Orthorhombic YNi3Si2 from first principles

This crystal was modelled from YNi3Ga2 (Cmmm; itself a constructed crystal) by replacing Ga by Si.

The geometry is from r2SCAN (our DFT code, 500 eV cutoff) under symmetry constraints. Values from PBEsol (our DFT code) follow a separate relaxation.

Computing times, on virtual CPUs of a shared Intel Xeon server
Method | k-points | One run
r2SCAN (our DFT code) | 9×9×10 | 2.1 min on 1 CPU
PBEsol (our DFT code) | 9×9×10 | 80 s on 1 CPU
LAK (VASP) | 9×9×10 | not given
r2SCAN-L (VASP) | 9×9×10 | not given
HSE06 (our DFT code) | 7×7×8 | 85 s on 4 CPUs
HISS (our DFT code) | 7×7×8 | 1.8 min on 4 CPUs
One run is the wall time to compute the 6-atom cell from scratch, at fixed geometry with those k-points, plus any analysis of its bands, orbitals and charges, which differs between methods.

The properties listed below are for a state with no moment on Ni. The plasma energy is the unscreened one, from the bands' slopes on the Fermi surface, which was sampled on a fine grid of its own, and not on the k-mesh. It is not the plasmon's energy, which is shifted by transitions between bands. Among metals that have been measured, Drude fits to optical data mostly come within 10% of such values for simple and noble metals. They are up to about 40% lower for transition metals and their compounds, and lower still for strongly correlated ones. The mean over directions is a root mean square. The resistivity is only the part that phonons cause in a perfect, ordered crystal, by the Boltzmann equation with harmonic phonons and no thermal expansion. In tests, half of 74 compounds measured 1.1 to 2 times r2SCAN's value, or 1.2 to 2.1 times PBEsol's, in part from their defects. A quarter measured more, carbides often several times as much, and a few about a third less than was computed. The mean over directions is the inverse of the mean conductivity, and is near a polycrystal's value.

data_YNi3Si2
_symmetry_space_group_name_H-M 'Cmmm'
_symmetry_Int_Tables_number 65
_cell_length_a 4.901
_cell_length_b 8.564
_cell_length_c 3.872
_cell_angle_alpha 90
_cell_angle_beta 90
_cell_angle_gamma 90
loop_
_atom_site_label
_atom_site_fract_x
_atom_site_fract_y
_atom_site_fract_z
Ni1 0 0.5 0.5
Ni2 0 0.3198 0
Si1 0.25 0.25 0.5
Y1 0 0 0

Property | r2SCAN | PBEsol
Formation energy (eV/atom) | −0.703 | −0.762
Volume per atom (Å³) | 13.55 | 13.39
Resistivity from phonons at 300 K (mean over directions), in μΩ cm | 17.7 | 16.8
Drude plasma energy (mean over directions), in eV | 4.80 | 4.85

It has no band gap in r2SCAN. It has none in HSE06 or HISS either.

At 0 K, r2SCAN finds no imaginary vibration in a supercell of 72 atoms.